Relaxed point defects in MgZn4Se5 (P3m1)

Each is one defect in a periodic cell, named by the atoms that it adds and removes. Nearby atoms may have rearranged, and its site needn't be the most stable one. Unless it was free, the lattice is the bulk crystal's, which may come from another functional.

One interstitial Fe atom (FeMg18Se90Zn72, charge -2, atomic moments summing to 2.1 μB), relaxed in r2SCAN:
181
Lattice="12.113 0 0 6.0565 10.4902 0 0 0 33.209" pbc="T T T"
Se 4.064 2.346 0.875
Se 8.083 2.336 0.926
Se 12.11 2.344 0.906
Se 6.063 5.834 0.925
Se 10.101 5.834 0.928
Se 14.141 5.836 0.906
Se 8.083 9.319 0.907
Se 12.123 9.331 0.909
Se 16.159 9.331 0.915
Zn 4.061 2.335 3.316
Zn 14.134 5.904 3.341
Zn 12.184 9.284 3.345
Zn 8.074 2.331 3.383
Zn 12.106 2.337 3.354
Zn 6.057 5.822 3.381
Zn 10.09 5.824 3.385
Zn 8.08 9.313 3.355
Zn 16.092 9.288 3.353
Se 8.081 0.008 4.212
Fe 2.082 1.207 4.249
Se 6.051 3.491 4.189
Se 10.097 3.493 4.194
Se 4.047 6.992 4.21
Se 8.073 6.994 4.194
Se 12.113 6.991 4.206
Se 14.106 3.634 4.319
Se 10.197 10.39 4.319
Se 18.089 10.439 4.288
Mg 0.036 0.023 6.848
Mg 8.075 0.004 6.794
Mg 6.05 3.495 6.769
Mg 10.11 3.499 6.772
Mg 4.038 6.995 6.793
Mg 8.083 7.009 6.772
Mg 12.125 7.005 6.789
Mg 3.992 0.034 6.861
Mg 2.023 3.446 6.862
Se 8.081 2.346 7.72
Se 6.069 5.83 7.72
Se 10.1 5.834 7.72
Se 14.136 5.825 7.742
Se 12.109 9.337 7.742
Se 16.155 9.33 7.739
Se 12.092 2.343 7.804
Se 4.07 2.353 7.812
Se 8.072 9.303 7.804
Zn 4.041 2.333 10.249
Zn 8.073 2.331 10.177
Zn 12.101 2.331 10.244
Zn 6.054 5.825 10.177
Zn 10.093 5.827 10.177
Zn 14.129 5.83 10.187
Zn 8.07 9.314 10.244
Zn 12.113 9.321 10.187
Zn 16.144 9.321 10.186
Se 8.075 0.005 11
Se 6.07 3.505 11.015
Se 10.082 3.507 11.015
Se 14.129 3.505 11.024
Se 4.041 6.993 11.001
Se 8.076 6.979 11.015
Se 12.111 6.994 11.004
Se 10.099 10.487 11.024
Se 18.163 10.487 11.025
Zn 0.005 0.007 13.476
Zn 4.05 0.007 13.474
Zn 8.087 0.013 13.461
Zn 2.028 3.511 13.474
Zn 6.072 3.51 13.469
Zn 10.098 3.512 13.469
Zn 4.05 7.004 13.462
Zn 8.086 6.996 13.47
Zn 12.124 7.005 13.464
Se 4.047 2.339 14.273
Se 8.081 2.336 14.278
Se 12.116 2.339 14.273
Se 6.06 5.836 14.278
Se 10.104 5.837 14.277
Se 14.14 5.839 14.274
Se 8.081 9.327 14.274
Se 12.125 9.332 14.274
Se 16.152 9.329 14.275
Zn 4.031 2.326 16.73
Zn 8.069 2.325 16.733
Zn 12.106 2.325 16.73
Zn 6.05 5.822 16.733
Zn 10.089 5.823 16.733
Zn 14.126 5.823 16.731
Zn 8.069 9.318 16.73
Zn 12.107 9.318 16.731
Zn 16.143 9.318 16.732
Se 6.052 3.493 17.543
Se 10.092 3.494 17.543
Se 14.128 3.494 17.542
Se 8.072 6.991 17.543
Se 12.11 6.99 17.543
Se 16.147 6.99 17.543
Se 10.091 10.487 17.542
Se 14.128 10.487 17.543
Se 18.166 10.487 17.54
Zn 0.002 0.002 19.998
Zn 4.04 0.002 19.999
Zn 8.078 0.002 20.001
Zn 2.021 3.498 20
Zn 6.059 3.499 20.001
Zn 10.097 3.499 20
Zn 4.04 6.996 20.001
Zn 8.078 6.995 20.001
Zn 12.115 6.995 20.001
Se 4.037 2.33 20.812
Se 8.075 2.33 20.813
Se 12.112 2.33 20.812
Se 6.056 5.828 20.814
Se 10.094 5.827 20.813
Se 14.131 5.827 20.813
Se 8.074 9.324 20.812
Se 12.113 9.324 20.813
Se 16.151 9.325 20.813
Zn 4.028 2.321 23.271
Zn 8.066 2.322 23.272
Zn 12.105 2.322 23.271
Zn 6.047 5.819 23.272
Zn 10.086 5.819 23.271
Zn 14.122 5.818 23.272
Zn 8.067 9.317 23.271
Zn 12.103 9.315 23.272
Zn 16.142 9.315 23.271
Se 6.049 3.49 24.079
Se 10.089 3.49 24.077
Se 14.126 3.491 24.081
Se 8.07 6.988 24.078
Se 12.107 6.987 24.08
Se 16.144 6.987 24.08
Se 10.088 10.484 24.082
Se 14.126 10.483 24.08
Se 18.163 10.484 24.079
Zn 0.007 0.006 26.54
Zn 4.044 0.006 26.542
Zn 8.083 0.004 26.54
Zn 2.026 3.502 26.542
Zn 6.064 3.503 26.54
Zn 10.103 3.503 26.537
Zn 4.044 7.001 26.54
Zn 8.084 7 26.538
Zn 12.121 6.999 26.541
Se 4.042 2.334 27.348
Se 8.08 2.333 27.345
Se 12.114 2.333 27.35
Se 6.06 5.832 27.344
Se 10.097 5.83 27.347
Se 14.135 5.83 27.348
Se 8.077 9.326 27.349
Se 12.116 9.327 27.349
Se 16.155 9.327 27.351
Zn 4.028 2.315 29.806
Zn 8.066 2.314 29.799
Zn 12.103 2.315 29.806
Zn 6.046 5.813 29.798
Zn 10.082 5.811 29.802
Zn 14.121 5.813 29.805
Zn 8.066 9.307 29.806
Zn 12.104 9.306 29.806
Zn 16.141 9.309 29.807
Se 2.013 3.486 30.62
Se 6.054 3.487 30.61
Se 10.085 3.484 30.619
Se 4.033 6.981 30.619
Se 8.067 6.978 30.619
Se 12.104 6.979 30.621
Se 6.051 10.477 30.623
Se 10.09 10.477 30.62
Se 14.125 10.479 30.62
Mg 0.012 0.008 33.191
Mg 4.04 0.003 33.185
Mg 8.085 0.011 33.184
Mg 2.022 3.498 33.185
Mg 6.083 3.513 33.17
Mg 10.091 3.507 33.185
Mg 4.051 6.998 33.183
Mg 8.081 6.989 33.185
Mg 12.112 6.995 33.186

One interstitial Fe atom (FeMg18Se90Zn72, charge -1, atomic moments summing to 2.6 μB), relaxed in r2SCAN:
181
Lattice="12.113 0 0 6.0565 10.4902 0 0 0 33.209" pbc="T T T"
Mg 4.015 0.009 0
Mg 2.015 3.47 -0.001
Se 12.122 2.211 0.884
Se 4.054 2.341 0.931
Se 8.082 2.341 0.929
Se 6.068 5.829 0.929
Se 10.101 5.83 0.909
Se 14.14 5.827 0.914
Se 12.118 9.331 0.915
Se 7.977 9.391 0.881
Se 16.252 9.382 0.869
Fe 0.022 0.015 2.399
Zn 4.035 2.327 3.381
Zn 8.078 2.328 3.381
Zn 6.058 5.829 3.381
Zn 10.1 5.824 3.363
Zn 14.121 5.821 3.368
Zn 12.108 9.311 3.37
Zn 16.189 9.344 3.441
Zn 12.115 2.262 3.49
Zn 8.027 9.353 3.476
Se 6.06 3.498 4.205
Se 10.101 3.502 4.194
Se 14.132 3.5 4.192
Se 8.089 6.992 4.189
Se 12.113 6.989 4.192
Se 16.141 6.989 4.177
Se 10.101 10.484 4.188
Se 14.127 10.482 4.177
Se 18.142 10.455 4.683
Mg 4.062 0.015 6.766
Mg 8.102 0.013 6.758
Mg 2.045 3.516 6.768
Mg 6.075 3.51 6.781
Mg 10.105 3.51 6.768
Mg 4.063 7.016 6.756
Mg 8.087 7.006 6.765
Mg 12.129 7.004 6.773
Mg 0.032 0.027 7.204
Se 4.054 2.343 7.721
Se 8.096 2.339 7.72
Se 6.072 5.847 7.719
Se 10.107 5.842 7.717
Se 14.159 5.85 7.713
Se 12.139 9.341 7.712
Se 12.134 2.434 7.804
Se 8.166 9.301 7.803
Se 16.116 9.309 7.803
Zn 4.041 2.333 10.179
Zn 8.077 2.332 10.178
Zn 12.117 2.369 10.248
Zn 6.059 5.828 10.178
Zn 10.098 5.831 10.172
Zn 14.135 5.832 10.17
Zn 8.111 9.309 10.247
Zn 12.118 9.325 10.169
Zn 16.128 9.312 10.245
Se 0.011 0.008 10.99
Se 4.064 0.014 11.011
Se 8.066 0.014 11.01
Se 2.043 3.514 11.011
Se 6.063 3.501 10.991
Se 10.083 3.512 11.011
Se 4.045 6.98 11.01
Se 8.081 6.978 11.012
Se 12.12 6.998 10.987
Zn 0.016 0.015 13.462
Zn 4.059 0.017 13.469
Zn 8.088 0.017 13.468
Zn 2.04 3.516 13.469
Zn 6.075 3.512 13.457
Zn 10.105 3.515 13.469
Zn 4.054 7.003 13.469
Zn 8.092 7.002 13.47
Zn 12.132 7.01 13.452
Se 4.054 2.344 14.269
Se 8.086 2.343 14.27
Se 12.125 2.343 14.267
Se 6.069 5.837 14.27
Se 10.112 5.842 14.268
Se 14.143 5.842 14.269
Se 8.087 9.336 14.267
Se 12.127 9.334 14.27
Se 16.164 9.336 14.269
Zn 4.036 2.328 16.728
Zn 8.071 2.328 16.729
Zn 12.109 2.327 16.729
Zn 6.054 5.821 16.728
Zn 10.093 5.824 16.727
Zn 14.127 5.824 16.728
Zn 8.073 9.318 16.729
Zn 12.109 9.318 16.728
Zn 16.146 9.319 16.73
Se 4.039 0 17.532
Se 2.02 3.496 17.532
Se 6.057 3.495 17.536
Se 10.093 3.497 17.533
Se 4.038 6.989 17.532
Se 8.076 6.989 17.533
Se 12.113 6.991 17.537
Se 6.057 10.488 17.528
Se 14.129 10.489 17.532
Zn 0.007 0.005 19.986
Zn 4.044 0.004 19.989
Zn 8.085 0.004 19.989
Zn 2.024 3.501 19.989
Zn 6.064 3.502 19.991
Zn 10.104 3.5 19.989
Zn 4.045 7.001 19.989
Zn 8.083 7.001 19.99
Zn 12.121 6.999 19.991
Se 4.042 2.334 20.791
Se 8.08 2.333 20.792
Se 12.118 2.332 20.798
Se 6.061 5.831 20.792
Se 10.099 5.831 20.791
Se 14.137 5.831 20.792
Se 8.078 9.33 20.797
Se 12.119 9.328 20.792
Se 16.157 9.329 20.798
Zn 4.04 2.331 23.245
Zn 8.068 2.333 23.246
Zn 6.056 5.818 23.246
Zn 10.095 5.826 23.245
Zn 14.126 5.827 23.246
Zn 12.111 9.317 23.247
Zn 12.112 2.33 23.253
Zn 8.075 9.322 23.253
Zn 16.147 9.321 23.253
Se 4.04 6.986 24.05
Se 0.001 0 24.058
Se 4.045 0.003 24.053
Se 8.071 0.004 24.05
Se 2.026 3.5 24.053
Se 6.056 3.496 24.076
Se 10.09 3.499 24.053
Se 8.076 6.988 24.052
Se 12.113 6.992 24.074
Zn 0.016 0.013 26.523
Zn 4.065 0.016 26.508
Zn 8.077 0.012 26.505
Zn 2.044 3.515 26.508
Zn 6.072 3.509 26.541
Zn 10.097 3.516 26.508
Zn 4.046 6.993 26.503
Zn 8.09 6.991 26.506
Zn 12.129 7.005 26.538
Se 4.046 2.337 27.344
Se 8.089 2.332 27.343
Se 12.122 2.358 27.295
Se 6.063 5.841 27.343
Se 10.101 5.835 27.344
Se 14.146 5.832 27.347
Se 8.102 9.322 27.295
Se 12.123 9.337 27.348
Se 16.146 9.324 27.297
Zn 12.107 2.377 29.739
Zn 8.118 9.289 29.74
Zn 16.096 9.288 29.74
Zn 4.03 2.319 29.802
Zn 8.072 2.319 29.801
Zn 6.052 5.82 29.801
Zn 10.086 5.816 29.805
Zn 14.131 5.813 29.807
Zn 12.106 9.32 29.808
Se 6.054 10.484 30.375
Se 2.014 3.487 30.628
Se 6.055 3.49 30.624
Se 10.096 3.488 30.625
Se 4.036 6.989 30.623
Se 8.075 6.992 30.624
Se 12.112 6.987 30.616
Se 10.089 10.482 30.629
Se 14.131 10.483 30.626
Mg 0.005 0.004 32.843
Mg 8.101 0.01 33.205
Mg 6.067 3.503 33.189
Mg 10.117 3.472 33.205
Mg 4.059 7.01 33.203
Mg 8.067 7.022 33.204
Mg 12.122 6.998 33.185

One interstitial Fe atom (FeMg18Se90Zn72, charge +1, atomic moments summing to 2.9 μB), relaxed in r2SCAN:
181
Lattice="12.113 0 0 6.0565 10.4902 0 0 0 33.209" pbc="T T T"
Se 4.032 2.33 0.909
Se 8.067 2.331 0.937
Se 12.103 2.331 0.91
Se 6.051 5.823 0.937
Se 10.084 5.824 0.936
Se 14.125 5.828 0.907
Se 8.068 9.318 0.911
Se 12.108 9.321 0.908
Se 16.143 9.321 0.91
Zn 4.026 2.323 3.337
Zn 12.089 2.323 3.339
Zn 14.115 5.825 3.337
Zn 8.058 9.305 3.34
Zn 12.103 9.309 3.338
Zn 16.125 9.309 3.34
Zn 8.06 2.321 3.373
Zn 6.043 5.817 3.373
Zn 10.078 5.817 3.372
Se 6.036 3.484 4.215
Se 10.089 3.486 4.219
Se 14.117 3.49 4.162
Se 8.064 6.994 4.22
Se 12.103 6.987 4.189
Se 16.134 6.986 4.189
Se 10.082 10.48 4.163
Se 14.117 10.479 4.19
Se 18.154 10.481 4.165
Mg 14.123 3.534 6.707
Mg 10.121 10.467 6.707
Mg 18.127 10.468 6.708
Mg 6.052 3.497 6.781
Mg 10.076 3.498 6.785
Mg 8.065 6.982 6.786
Mg 12.111 6.995 6.752
Mg 16.135 6.995 6.752
Mg 14.123 10.479 6.753
Se 3.988 2.305 7.74
Se 8.066 2.318 7.726
Se 12.147 2.307 7.747
Se 6.038 5.83 7.726
Se 10.097 5.832 7.727
Se 14.124 5.828 7.72
Se 12.107 9.321 7.72
Se 16.143 9.322 7.721
Se 8.069 9.372 7.748
Fe 1.987 1.147 9.156
Zn 8.059 2.297 10.17
Zn 6.018 5.829 10.17
Zn 10.101 5.832 10.172
Zn 14.116 5.846 10.165
Zn 12.122 9.301 10.165
Zn 16.106 9.299 10.165
Zn 4.086 2.358 10.266
Zn 12.03 2.357 10.283
Zn 8.058 9.241 10.284
Se 6.074 3.507 11.003
Se 10.048 3.511 11.005
Se 14.119 3.509 11.005
Se 8.063 6.947 11.005
Se 12.104 6.988 11.001
Se 16.134 6.987 10.999
Se 10.1 10.474 11.005
Se 14.117 10.48 10.999
Se 18.135 10.47 11.004
Zn 0.002 0.003 13.497
Zn 4.04 0.003 13.498
Zn 8.079 0.009 13.472
Zn 2.021 3.5 13.497
Zn 6.061 3.502 13.482
Zn 10.092 3.502 13.484
Zn 4.043 6.999 13.472
Zn 8.077 6.991 13.484
Zn 12.116 7 13.474
Se 4.038 2.332 14.266
Se 8.073 2.333 14.266
Se 12.11 2.332 14.264
Se 6.054 5.828 14.266
Se 10.095 5.83 14.265
Se 14.132 5.832 14.26
Se 8.073 9.322 14.265
Se 12.116 9.328 14.261
Se 16.148 9.326 14.262
Zn 4.026 2.323 16.745
Zn 8.064 2.322 16.74
Zn 12.1 2.323 16.744
Zn 6.044 5.819 16.74
Zn 10.085 5.821 16.74
Zn 14.121 5.82 16.736
Zn 8.064 9.315 16.744
Zn 12.102 9.316 16.736
Zn 16.14 9.317 16.737
Se 6.048 3.491 17.535
Se 10.085 3.493 17.535
Se 14.122 3.492 17.534
Se 8.066 6.986 17.535
Se 12.106 6.988 17.533
Se 16.142 6.989 17.531
Se 10.086 10.484 17.534
Se 14.123 10.483 17.532
Se 18.162 10.484 17.533
Zn 0.001 0.002 20.005
Zn 4.037 0.001 20.006
Zn 2.02 3.497 20.006
Zn 6.058 3.499 20.006
Zn 10.093 3.498 20.006
Zn 8.076 6.993 20.006
Zn 12.115 6.996 20.003
Zn 16.149 6.995 20.002
Zn 14.133 10.489 20.002
Se 4.037 2.329 20.806
Se 8.072 2.326 20.806
Se 12.11 2.33 20.806
Se 6.052 5.828 20.806
Se 10.094 5.827 20.805
Se 14.129 5.825 20.806
Se 8.072 9.322 20.806
Se 12.11 9.324 20.805
Se 16.15 9.323 20.806
Zn 4.022 2.319 23.273
Zn 8.061 2.32 23.272
Zn 12.1 2.319 23.273
Zn 6.043 5.816 23.272
Zn 10.08 5.816 23.272
Zn 14.118 5.817 23.273
Zn 8.061 9.314 23.273
Zn 12.099 9.312 23.273
Zn 16.136 9.313 23.272
Se 6.044 3.487 24.073
Se 10.084 3.488 24.073
Se 14.121 3.489 24.075
Se 8.064 6.985 24.073
Se 12.101 6.984 24.074
Se 16.14 6.984 24.074
Se 10.084 10.481 24.075
Se 14.12 10.482 24.074
Se 18.157 10.481 24.074
Zn 0.001 0.003 26.538
Zn 4.04 0.003 26.538
Zn 8.077 0.003 26.537
Zn 2.02 3.501 26.538
Zn 6.058 3.5 26.535
Zn 10.096 3.5 26.536
Zn 4.039 6.997 26.537
Zn 8.077 6.997 26.536
Zn 12.115 6.997 26.538
Se 4.036 2.332 27.342
Se 8.073 2.332 27.341
Se 12.11 2.331 27.342
Se 6.054 5.827 27.342
Se 10.092 5.828 27.341
Se 14.13 5.829 27.344
Se 8.073 9.324 27.342
Se 12.112 9.324 27.343
Se 16.148 9.324 27.343
Zn 4.019 2.315 29.793
Zn 8.055 2.316 29.792
Zn 12.091 2.316 29.793
Zn 6.037 5.811 29.792
Zn 10.073 5.811 29.792
Zn 14.112 5.812 29.795
Zn 8.056 9.306 29.794
Zn 12.094 9.308 29.795
Zn 16.131 9.308 29.795
Se 6.041 3.485 30.619
Se 10.075 3.485 30.62
Se 14.116 3.483 30.614
Se 8.059 6.978 30.62
Se 12.095 6.979 30.617
Se 16.136 6.98 30.616
Se 10.077 10.477 30.614
Se 14.116 10.479 30.616
Se 18.154 10.478 30.614
Mg 8.068 0.004 33.18
Mg 6.054 3.496 33.185
Mg 10.078 3.497 33.185
Mg 14.123 3.495 33.176
Mg 4.037 6.987 33.18
Mg 8.066 6.981 33.185
Mg 12.097 6.986 33.181
Mg 10.086 10.485 33.176
Mg 18.161 10.487 33.177
